Relaxed structures: amorphous Ge46Se49Te5

A learned potential made each cell by melting and quenching, and DFT then relaxed it at 0 K.

A cell of the glass, with its volume free (Ge46Se49Te5), relaxed in r2SCAN+rVV10:
100
Lattice="13.9309 0 0 0 13.9309 0 0 0 13.9309" pbc="T T T"
Ge 1.541 5.084 0.054
Se 7.217 8.457 0.284
Se 0.992 13.5 0.301
Te 7.685 2.956 0.528
Se 13.027 10.191 0.561
Se 11.456 13.738 1.095
Ge 3.652 1.313 1.328
Se 4.017 9.632 1.444
Se 5.087 5.636 1.68
Ge 5.398 3.123 1.753
Ge 10.508 5.367 1.928
Ge 1.889 8.408 1.911
Ge 13.339 12.286 1.987
Se 5.385 13.755 2.176
Se 11.589 7.44 2.312
Se 1.575 4.44 2.355
Se 9.666 10.6 2.458
Te 11.68 3.166 2.786
Se 8.321 5.531 2.867
Ge 3.025 6.304 2.911
Se 8.684 0.311 2.983
Ge 1.031 1.23 3.201
Se 2.279 12.94 3.528
Ge 10.149 8.611 4.031
Ge 8.843 12.096 4.075
Se 5.859 3.07 4.161
Se 1.94 9.468 4.22
Ge 9.974 1.868 4.369
Ge 6.133 0.449 4.477
Ge 8.219 3.748 4.484
Ge 6.805 8.843 4.485
Ge 13.136 5.54 4.55
Se 6.521 11.413 4.655
Se 12.304 9.855 4.846
Se 13.246 0.548 4.995
Se 2.423 2.478 5.014
Ge 0.002 8.024 5.068
Ge 4.137 8.614 5.118
Ge 3.582 0.267 5.203
Se 3.652 6.238 5.21
Ge 0.658 12.333 5.508
Se 11.232 6.306 6.058
Se 10.095 12.156 6.069
Se 7.651 5.133 6.382
Ge 10.691 0.589 6.61
Se 0.52 4.697 6.611
Ge 0.796 1.663 6.817
Se 7.363 8.618 6.84
Se 8.295 1.247 7.035
Se 2.329 13.409 7.138
Ge 6.495 10.825 7.301
Ge 11.828 9.658 7.359
Te 3.552 9.841 7.48
Se 0.149 8.304 7.558
Ge 12.945 6.115 7.707
Ge 5.373 2.43 7.961
Se 12.95 11.925 7.96
Se 10.892 3.391 8.323
Ge 8.78 4.49 8.348
Se 4.969 6.196 8.491
Se 5.352 0.098 8.867
Ge 7.696 0.063 8.981
Se 3.199 2.761 9.2
Ge 3.664 8.008 9.323
Se 9.567 6.407 9.522
Se 8.747 11.893 9.462
Ge 11.186 1.074 9.635
Se 7.041 3.593 9.815
Ge 11.675 5.278 9.762
Se 13.482 2.016 9.917
Ge 3.691 4.87 10.036
Ge 13.807 11.663 10.138
Se 6.991 8.153 10.428
Te 1.773 6.571 10.458
Se 1.883 12.81 10.552
Ge 7.992 1.61 10.842
Se 0.035 9.417 10.836
Se 5.233 11.496 11.004
Ge 4.949 9.076 11.179
Se 12.023 12.7 11.509
Ge 7.636 11.48 11.577
Se 10.133 2.024 11.72
Te 10.759 8.937 11.682
Se 4.985 4.633 12.071
Ge 13.313 2.592 12.203
Ge 8.241 9.142 12.156
Ge 12.098 4.803 12.341
Se 1.672 3.115 12.657
Se 4.434 0.804 12.812
Ge 2.15 11.861 12.751
Ge 6.828 1.07 12.926
Ge 1.096 9.556 13.048
Ge 12.855 0.318 13.223
Ge 10.976 11.098 13.382
Se 7.966 12.932 13.423
Se 10.042 5.222 13.467
Ge 3.844 6.107 13.535
Se 13.522 6.357 13.493
Ge 4.601 12.22 13.487
Ge 4.898 8.393 13.557

A cell of the glass, with its volume free (Ge46Se49Te5), relaxed in r2SCAN+rVV10:
100
Lattice="14.062 0 0 0 14.062 0 0 0 14.062" pbc="T T T"
Ge 1.301 3.518 0.136
Ge 6.535 3.119 0.199
Se 0.602 7.525 0.512
Se 2.405 11.026 0.51
Ge 4.452 9.14 0.577
Te 12.676 4.114 0.726
Se 6.981 7.487 0.674
Te 7.663 0.846 1.074
Ge 5.104 13.698 1.137
Te 6.382 10.999 1.205
Se 1.098 1.289 1.318
Se 11.34 0.169 1.487
Ge 6.873 5.139 1.949
Ge 12.979 1.808 1.952
Ge 9.985 6.932 1.968
Se 3.032 5.511 2.079
Ge 8.505 8.969 2.194
Se 9.237 4.627 2.309
Ge 2.002 10.217 2.744
Ge 0.298 8.376 2.754
Se 3.975 8.911 3.18
Ge 11.947 7.851 3.352
Ge 10.433 0.803 3.628
Ge 8.088 1.853 3.641
Ge 1.68 6.5 3.743
Ge 5.927 10.454 3.835
Ge 4.478 4.705 3.927
Se 13.751 12.552 4.127
Se 7.165 8.231 4.15
Se 12.368 2.104 4.278
Se 0.06 4.823 4.307
Se 3.835 13.269 4.302
Ge 8.178 11.895 4.393
Ge 1.916 11.907 4.495
Se 10.859 9.631 4.566
Se 2.888 2.88 4.924
Se 7.053 14.043 4.999
Ge 12.57 6.409 5.208
Se 10.537 12.98 5.237
Se 10.543 5.305 5.718
Te 3.4 6.536 5.777
Ge 13.528 10.046 5.817
Ge 8.994 8.551 5.987
Se 6.447 3.589 6.094
Ge 13.039 13.742 6.214
Se 2.161 10.446 6.385
Ge 5.539 10.469 6.573
Ge 3.907 13.937 6.628
Ge 4.481 2.341 6.668
Se 8.07 10.838 6.689
Se 9.877 1.981 6.759
Ge 1.798 4.461 6.794
Ge 8.769 13.845 7.019
Se 13.587 7.526 7.121
Se 1.568 0.19 7.249
Ge 8.033 2.955 7.793
Se 13.095 11.558 7.794
Ge 10.782 5.202 8.07
Se 4.995 12.376 8.067
Se 5.556 8.455 8.214
Ge 1.466 12.015 8.311
Se 3.364 3.339 8.504
Se 10.45 9.2 8.72
Se 12.377 3.631 8.758
Se 6.805 1.276 8.932
Ge 11.832 7.278 8.861
Se 8.588 4.932 8.965
Ge 3.116 8.876 9.203
Se 2.309 6.479 9.254
Ge 4.659 5.417 9.465
Se 10.244 12.906 9.705
Se 3.194 0.649 10.364
Ge 6.218 8.939 10.478
Se 7.276 11.032 10.515
Ge 10.856 10.73 10.555
Se 12.81 6.834 10.927
Ge 2.345 12.407 10.922
Se 0.029 13.346 10.948
Se 7.723 7.175 11.038
Ge 12.49 4.378 11.069
Ge 7.282 1.246 11.304
Se 0.707 9.548 11.281
Te 0.865 3.409 11.382
Se 4.112 9.003 11.511
Ge 13.089 11.285 11.511
Ge 9.486 14.036 11.71
Se 4.332 5.019 11.835
Ge 2.081 5.943 11.768
Ge 4.911 0.648 11.963
Se 11.331 1.391 12.059
Se 7.562 3.463 12.069
Ge 8.964 10.466 12.114
Ge 10.681 3.666 12.831
Ge 8.588 8.145 13.015
Se 4.986 12.618 12.979
Se 9.355 12.366 13.465
Ge 0.583 9.673 13.634
Se 10.658 7.215 13.707
Se 4.324 2.097 13.817
Se 12.729 10.998 13.902

A cell of the glass, with its volume free (Ge46Se49Te5), relaxed in r2SCAN+rVV10:
100
Lattice="13.9291 0 0 0 13.9291 0 0 0 13.9291" pbc="T T T"
Ge 7.118 2.311 0.312
Ge 10.317 13.541 0.307
Se 6.641 4.786 0.411
Ge 2.057 9.609 0.402
Ge 7.91 8.229 0.506
Se 10.612 2.315 0.714
Se 10.565 10.031 0.891
Se 0.169 11.104 1.033
Ge 11.781 5.317 1.145
Se 13.235 7.431 1.146
Ge 3.828 0.427 1.577
Se 7.11 10.504 1.638
Se 13.835 0.537 2.016
Ge 1.076 2.588 1.952
Ge 12.563 9.501 2.11
Ge 8.751 3.521 2.36
Te 3.4 6.209 2.634
Se 9.908 5.796 2.735
Ge 9.331 11.021 2.657
Se 9.639 13.35 2.712
Se 5.944 0.105 2.844
Ge 3.199 8.947 2.769
Se 3.163 2.45 2.996
Se 2.69 12.122 3.297
Te 13.398 4.035 3.421
Ge 5.642 9.508 3.375
Ge 0.777 6.466 3.575
Se 6.255 3.922 4.021
Se 6.975 7.638 4.02
Ge 1.01 13.883 4.189
Ge 4.639 12.892 4.416
Ge 5.27 6.054 4.521
Se 12.87 12.442 4.489
Se 9.566 2.388 4.625
Ge 12.196 9.533 4.702
Se 9.779 9.949 4.742
Ge 10.908 4.767 5.026
Se 2.184 9.18 5.011
Se 5.934 11.039 5.24
Se 12.311 7.097 5.473
Ge 13.589 2.119 5.594
Ge 2.063 6.836 5.716
Ge 7.84 3.583 5.758
Se 4.048 0.351 6.258
Ge 13.815 10.814 6.276
Se 1.662 3.35 6.404
Se 8.823 5.678 6.413
Ge 11.698 13.785 6.371
Se 8.988 13.29 6.742
Te 4.294 6.154 6.943
Ge 2.314 12.63 6.999
Ge 0.111 6.88 7.204
Se 12.025 3.262 7.275
Se 6.713 2.479 7.481
Ge 0.079 4.444 7.861
Ge 5.922 12.455 7.887
Ge 4.318 9.55 8.036
Se 12.28 11.962 7.992
Se 0.805 0.444 8.236
Ge 9.889 11.209 8.314
Ge 8.464 1.021 8.41
Se 0.005 8.65 8.71
Se 6.784 10.036 8.795
Ge 2.601 2.148 8.94
Ge 8.779 5.574 8.979
Se 3.708 11.862 8.979
Se 11.162 6.317 9.135
Ge 9.466 3.094 9.502
Ge 11.545 8.832 9.575
Se 6.658 0.108 9.864
Se 0.799 3.617 10.016
Ge 2.492 5.659 10.408
Te 3.617 8.391 10.405
Se 10.186 12.61 10.422
Ge 0.877 13.459 10.497
Se 11.481 2.883 10.807
Se 0.634 11.153 10.84
Se 2.847 0.621 11.161
Ge 6.935 10.39 11.188
Se 4.381 4.227 11.269
Ge 8.018 12.591 11.329
Se 7.959 2.941 11.535
Ge 12.237 5.955 11.479
Se 12.261 8.485 11.932
Ge 6.359 5.754 12.015
Se 13.196 0.225 12.146
Ge 1.137 8.488 12.1
Se 8.532 8.913 12.06
Ge 4.792 9.802 12.26
Ge 12.691 11.614 12.465
Ge 10.028 3.416 12.6
Se 1.497 6.152 12.605
Se 10.116 5.783 12.918
Ge 1.516 0.36 13.516
Se 4.927 1.616 13.455
Se 1.278 2.91 13.536
Se 3.552 11.386 13.521
Se 7.927 13.333 13.549
Ge 3.894 3.898 13.768
Te 5.245 7.755 13.805

A cell of the glass, with its volume free (Ge46Se49Te5), relaxed in r2SCAN+rVV10:
100
Lattice="13.9853 0 0 0 13.9853 0 0 0 13.9853" pbc="T T T"
Se 11.042 13.284 0.124
Se 13.308 6.475 0.337
Se 4.352 11.474 0.669
Ge 9.777 1.219 0.944
Ge 2.022 11.605 0.936
Se 7.506 0.62 1.032
Ge 7.267 7.643 1.135
Se 1.208 13.803 1.071
Ge 12.276 4.318 1.218
Se 3.79 2.5 1.268
Se 0.21 2.844 1.379
Ge 2.092 4.445 1.39
Te 2.785 7.926 1.548
Ge 9.934 11.383 1.506
Ge 6.166 3.43 1.589
Ge 9.598 6.96 1.744
Se 5.553 6.008 1.751
Ge 0.123 8.881 1.846
Ge 12.542 13.542 2.257
Ge 4.426 9.949 2.511
Se 8.933 4.784 2.628
Se 6.722 9.345 2.75
Se 11.917 11.259 2.932
Se 10.668 1.486 3.135
Se 1.23 11.048 3.146
Se 10.156 8.449 3.64
Se 2.3 4.591 3.935
Se 12.567 4.812 4.022
Ge 2.569 6.897 3.952
Se 7.176 12.525 3.975
Ge 6.422 6.483 4.208
Se 3.586 13.401 4.328
Ge 8.469 1.269 4.506
Ge 10.258 4.886 4.552
Ge 3.199 10.718 4.634
Se 0.625 8.084 4.791
Ge 9.239 11.566 5.162
Se 13.809 13.821 5.156
Se 5.749 4.271 5.251
Se 4.337 7.76 5.294
Ge 9.864 7.049 5.523
Ge 5.629 13.161 5.614
Ge 13.313 6.357 5.715
Ge 1.989 0.095 6.059
Ge 0.162 2.834 6.151
Se 9.547 3.294 6.158
Se 9.784 13.831 6.255
Se 6.23 1.229 6.629
Ge 7.484 4.529 6.8
Se 2.514 2.211 6.879
Se 7.979 6.915 6.947
Se 11.683 7.534 7.014
Se 8.537 10.333 7.252
Se 5.025 11.576 7.267
Se 0.363 5.089 7.444
Ge 3.38 6.438 7.492
Ge 13.067 13.173 7.475
Ge 7.991 0.111 7.903
Se 1.638 12.729 8.026
Se 2.048 8.572 8.091
Te 12.697 1.85 8.388
Ge 7.127 11.825 8.408
Ge 11.934 4.799 8.535
Ge 11.08 10.752 8.747
Se 5.398 7.084 8.941
Ge 7.238 3.654 9.14
Ge 4.222 9.344 9.274
Se 8.709 1.781 9.415
Se 4.957 3.245 9.609
Ge 2.475 0.438 9.682
Ge 5.103 0.722 9.816
Se 10.202 12.719 9.996
Se 13.486 10.665 10.088
Ge 0.634 2.15 10.16
Se 2.327 5.557 10.177
Se 10.305 8.771 10.151
Te 8.671 5.4 10.406
Ge 1.336 7.836 10.387
Se 6.544 11.312 10.594
Se 12.581 5.276 10.815
Ge 4.512 6.399 11.252
Ge 12.714 8.659 11.347
Se 3.371 8.742 11.59
Se 2.138 12.756 11.552
Ge 0.716 4.266 11.662
Ge 8.6 12.3 11.785
Se 13.404 1.061 11.952
Ge 9.243 9.869 12.107
Ge 13.643 12.154 12.113
Se 4.966 0.508 12.373
Ge 7.374 1.347 12.607
Ge 3.597 2.587 12.74
Te 6.992 8.483 12.683
Ge 1.65 0.811 12.908
Te 10.498 2.931 13.064
Se 6.49 3.734 13.075
Ge 8.638 4.989 13.08
Ge 11.036 7.053 13.559
Se 0.8 10.088 13.561
Se 11.011 9.665 13.789

A cell of the glass, with its volume free (Ge46Se49Te5), relaxed in r2SCAN+rVV10:
100
Lattice="13.9434 0 0 0 13.9434 0 0 0 13.9434" pbc="T T T"
Te 3.165 5.599 0.024
Se 6.032 10.287 0.119
Se 0.411 8.785 0.197
Ge 4.792 12.499 0.184
Ge 12.764 2.098 0.662
Ge 2.827 9.391 0.728
Se 5.261 2.641 0.837
Se 0.513 0.276 0.9
Ge 8.764 1.236 0.864
Ge 12.732 12.419 1.255
Se 10.285 6.862 1.399
Ge 3.593 0.789 1.544
Se 9.626 10.392 1.509
Ge 13.818 10.24 1.947
Se 9.019 3.196 2.166
Se 7.75 13.54 2.269
Ge 6.656 4.039 2.481
Ge 7.979 8.609 2.55
Se 2.541 2.789 2.793
Se 2.047 10.767 2.87
Se 12.617 2.767 2.983
Ge 0.652 1.484 3.126
Se 11.546 13.351 3.061
Se 1.787 7.021 3.229
Ge 9.506 12.083 3.207
Te 5.601 6.788 3.253
Ge 13.151 6.853 3.279
Se 6.207 10.498 3.505
Se 4.501 13.6 3.512
Se 12.512 9.31 3.629
Se 5.82 3.029 4.567
Ge 4.665 8.872 4.626
Ge 2.036 9.004 4.708
Se 9.304 8.441 4.805
Se 0.727 13.818 4.832
Ge 1.538 5.067 4.982
Se 10.358 4.16 5.201
Ge 3.064 0.036 5.34
Ge 5.319 5.218 5.317
Ge 9.346 1.808 5.511
Ge 9.781 10.926 5.561
Ge 7.277 11.162 5.622
Se 13.5 6.505 5.866
Se 6.848 13.463 5.949
Se 11.234 0.2 6.092
Ge 12.196 4.539 6.534
Se 3.394 5.828 6.54
Ge 7.888 7.719 6.693
Ge 0.801 10.748 6.713
Se 13.857 2.877 6.841
Se 7.191 5.501 6.789
Se 3.458 12.09 6.774
Se 3.467 1.742 6.949
Se 12.38 9.679 7.001
Te 5.817 9.331 7.08
Se 8.729 1.86 8.087
Ge 4.56 13.859 8.163
Se 13.845 12.747 8.3
Ge 10.693 0.445 8.363
Se 9.541 7.876 8.41
Ge 7.329 13.645 8.367
Te 2.026 9.231 8.669
Se 11.619 4.995 8.773
Ge 12.116 11.102 8.84
Ge 13.52 7.87 9.086
Ge 13.518 3.547 9.199
Te 9.725 12.097 9.334
Ge 1.655 5.054 9.512
Ge 12.247 1.569 10.065
Se 7.931 4.491 10.087
Se 4.222 6.657 10.285
Ge 8.731 6.725 10.374
Se 6.246 11.276 10.384
Se 3.212 13.805 10.371
Ge 1.037 12.587 10.486
Se 12.69 9.752 10.756
Se 2.741 3.264 10.921
Se 6.364 1.106 11.128
Se 0.484 6.475 11.208
Ge 1.262 10.111 11.214
Se 13.904 0.546 11.507
Se 10.378 2.078 11.557
Se 10.791 6.423 11.632
Ge 5.18 12.994 11.664
Ge 4.363 4.817 11.761
Ge 7.271 8.066 11.82
Ge 5.137 9.514 11.783
Ge 2.577 7.565 12.033
Ge 6.763 4.324 12.139
Se 9.163 9.53 12.202
Ge 7.016 2.073 13.214
Se 11.418 12.524 13.205
Se 13.515 3.9 13.305
Ge 11.082 8.28 13.421
Se 2.644 11.556 13.42
Ge 1.944 3.148 13.486
Ge 10.857 0.898 13.551
Se 7.236 6.248 13.556
Ge 8.279 11.48 13.587
Ge 9.691 5.143 13.716

A cell of the glass, with its volume free (Ge46Se49Te5), relaxed in r2SCAN+rVV10:
100
Lattice="13.9613 0 0 0 13.9613 0 0 0 13.9613" pbc="T T T"
Ge 2.338 13.212 0.001
Se 4.76 3.775 0.188
Ge 0.772 3.132 0.363
Se 12.06 11.527 0.381
Ge 9.85 12.515 0.389
Se 10.8 0.957 0.479
Se 7.113 0.999 0.701
Se 0.349 0.664 0.773
Se 0.491 8.731 0.854
Se 8.746 4.291 1.221
Te 3.851 9.899 1.637
Ge 6.409 4.899 1.719
Se 12.882 3.593 1.911
Ge 12.633 7.608 1.915
Ge 8.33 10.831 1.894
Ge 3.182 3.324 2.141
Ge 5.773 11.706 2.116
Te 4.266 0.09 2.22
Te 2.369 6.007 2.415
Se 10.9 9.226 2.435
Ge 5.275 7.184 2.775
Ge 13.705 5.554 2.936
Se 7.397 8.436 3.203
Ge 0.122 0.875 3.365
Se 5.54 3.176 3.417
Ge 2.215 13.318 3.805
Ge 3.063 10.951 3.911
Te 13.149 12.301 3.88
Ge 8.278 1.37 3.986
Se 8.597 12.832 4.133
Se 10.637 1.965 4.231
Se 9.877 5.929 4.644
Ge 10.554 9.557 4.784
Te 5.505 11.333 4.837
Ge 10.712 12.063 4.894
Se 1.87 9.232 5.07
Ge 8.702 7.977 5.167
Se 13.514 5.006 5.258
Ge 2.385 6.143 5.265
Se 4.983 6.644 5.334
Ge 5.095 0.029 5.42
Ge 4.935 4.253 5.441
Se 2.693 3.7 5.755
Ge 11.751 6.387 6.036
Se 12.37 8.699 6.052
Se 2.721 13.654 6.136
Ge 11.154 1.356 6.43
Ge 7.712 1.801 6.55
Se 13.445 1.669 6.656
Ge 13.715 13.124 6.787
Se 10.943 12.95 7.126
Se 6.309 3.658 7.29
Se 8.084 7.994 7.424
Ge 2.347 9.377 7.43
Se 6.597 13.752 7.567
Ge 8.7 5.541 7.786
Se 9.614 2.442 7.91
Se 2.035 7.029 7.937
Se 4.486 10.133 8.014
Se 11.543 5.475 8.216
Se 0.533 10.299 8.637
Se 3.527 2.005 8.718
Ge 12.589 7.548 9.271
Ge 4.949 0.149 9.381
Ge 5.644 6.709 9.359
Se 0.374 13.738 9.584
Ge 4.299 11.553 10.029
Ge 1.756 11.827 10.014
Se 0.381 3.309 10.152
Se 7.685 5.452 10.152
Ge 1.873 1.486 10.32
Ge 2.297 7.094 10.338
Se 8.046 11.275 10.351
Se 10.426 7.872 10.51
Se 11.722 11.237 10.5
Se 10.248 0.558 10.697
Se 3.868 5.296 10.688
Se 6.308 1.496 10.95
Ge 8.866 2.719 11.079
Se 11.041 4.181 11.304
Se 0.147 6.491 11.279
Ge 5.497 8.253 11.43
Se 3.158 8.968 11.571
Ge 9.081 12.76 11.942
Ge 6.738 10.315 12.097
Ge 13.121 3.151 12.222
Ge 9.508 6.174 12.165
Ge 10.995 9.608 12.235
Ge 12.088 0.831 12.332
Se 3.073 0.996 12.301
Se 1.002 11.397 12.307
Ge 12.785 12.401 12.252
Ge 6.964 13.849 12.57
Ge 13.148 8.318 12.798
Se 5.385 12.103 13.053
Ge 3.62 5.897 13.249
Se 5.75 7.115 13.53
Ge 8.815 2.394 13.705
Se 8.296 9.513 13.716
Se 11.814 6.539 13.885
